Relaxed structures: Au(001) on KBr(110) (rock salt structure)

The metal film is strained to fit the substrate, and the learned potential PET-MAD placed it. DFT then relaxed the substrate's upper half and the film's two nearest planes, with the rest of the film rigid.

The substrate's slab alone (16 Br and 16 K atoms), relaxed in r2SCAN+rVV10:
32
Lattice="-9.2442 0 0 -4.6221 -13.0732 0 0 0 27.286" pbc="T T F"
Br -9.24 -9.807 5.5
Br -4.617 -9.807 5.5
K -9.247 -6.542 5.529
K -4.625 -6.542 5.529
Br -9.24 -3.27 5.5
Br -4.617 -3.27 5.5
K -4.625 -0.005 5.529
K -0.003 -0.005 5.529
K -11.555 -9.805 7.754
K -6.933 -9.805 7.754
Br -6.933 -6.537 7.754
Br -2.311 -6.537 7.754
K -6.933 -3.268 7.754
K -2.311 -3.268 7.754
Br -6.933 0 7.754
Br -2.311 0 7.754
Br -9.246 -9.801 10.131
Br -4.626 -9.806 10.119
K -4.621 -6.535 10.14
Br -9.245 -3.272 10.13
Br -4.62 -3.264 10.121
K -9.246 -13.069 10.16
K -9.244 -6.536 10.176
K -0.003 -0.002 10.152
K -11.568 -9.814 12.33
K -6.93 -9.8 12.333
K -6.926 -3.26 12.33
K -2.315 -3.269 12.332
Br -11.564 -13.07 12.418
Br -6.908 -6.538 12.421
Br -2.333 -6.534 12.425
Br -2.312 0.001 12.422

The substrate's slab alone (16 Br and 16 K atoms), relaxed in r2SCAN+rVV10:
32
Lattice="-9.2442 0 0 -4.6221 -13.0732 0 0 0 27.286" pbc="T T F"
Br -9.24 -9.807 5.5
Br -4.617 -9.807 5.5
K -9.247 -6.542 5.529
K -4.625 -6.542 5.529
Br -9.24 -3.27 5.5
Br -4.617 -3.27 5.5
K -4.625 -0.005 5.529
K -0.003 -0.005 5.529
K -11.555 -9.805 7.754
K -6.933 -9.805 7.754
Br -6.933 -6.537 7.754
Br -2.311 -6.537 7.754
K -6.933 -3.268 7.754
K -2.311 -3.268 7.754
Br -6.933 0 7.754
Br -2.311 0 7.754
Br -9.244 -9.805 10.065
Br -4.622 -9.805 10.065
K -9.244 -6.537 10.065
K -4.622 -6.537 10.065
Br -9.244 -3.268 10.065
Br -4.622 -3.268 10.065
K -4.622 0 10.065
K 0 0 10.065
K -11.557 -9.81 12.29
K -6.935 -9.81 12.29
Br -6.935 -6.542 12.312
Br -2.313 -6.542 12.312
K -6.935 -3.274 12.29
K -2.313 -3.274 12.29
Br -6.935 -0.005 12.312
Br -2.313 -0.005 12.312

The strained film alone (60 Au atoms), relaxed in r2SCAN+rVV10:
60
Lattice="-9.2442 0 0 -4.6221 -13.0732 0 0 0 27.286" pbc="T T F"
Au -13.26 -12.313 14.469
Au -10.486 -11.442 14.469
Au -7.713 -10.57 14.469
Au -4.94 -9.698 14.469
Au -11.411 -8.827 14.469
Au -8.637 -7.955 14.469
Au -5.864 -7.084 14.469
Au -3.091 -6.212 14.469
Au -9.562 -5.341 14.469
Au -6.789 -4.469 14.469
Au -4.015 -3.598 14.469
Au -1.242 -2.726 14.469
Au -7.713 -1.855 14.469
Au -4.94 -0.983 14.469
Au -2.167 -0.111 14.469
Au -8.637 -12.312 16.579
Au -5.863 -11.441 16.579
Au -12.334 -10.569 16.579
Au -9.561 -9.697 16.579
Au -6.788 -8.826 16.579
Au -4.015 -7.954 16.579
Au -10.485 -7.083 16.579
Au -7.712 -6.211 16.579
Au -4.939 -5.34 16.579
Au -2.166 -4.468 16.579
Au -8.637 -3.597 16.579
Au -5.863 -2.725 16.579
Au -3.09 -1.854 16.579
Au -9.561 -0.982 16.579
Au -6.788 -0.11 16.579
Au -13.255 -12.308 18.706
Au -10.482 -11.436 18.706
Au -7.709 -10.565 18.706
Au -4.936 -9.693 18.706
Au -11.406 -8.822 18.706
Au -8.633 -7.95 18.706
Au -5.86 -7.079 18.706
Au -3.087 -6.207 18.706
Au -9.558 -5.336 18.706
Au -6.784 -4.464 18.706
Au -4.011 -3.592 18.706
Au -1.238 -2.721 18.706
Au -7.709 -1.849 18.706
Au -4.936 -0.978 18.706
Au -2.162 -0.106 18.706
Au -8.633 -12.308 20.756
Au -5.86 -11.436 20.756
Au -12.331 -10.565 20.756
Au -9.558 -9.693 20.756
Au -6.784 -8.822 20.756
Au -4.011 -7.95 20.756
Au -10.482 -7.079 20.756
Au -7.709 -6.207 20.756
Au -4.936 -5.336 20.756
Au -2.162 -4.464 20.756
Au -8.633 -3.592 20.756
Au -5.86 -2.721 20.756
Au -3.087 -1.849 20.756
Au -9.558 -0.978 20.756
Au -6.784 -0.106 20.756
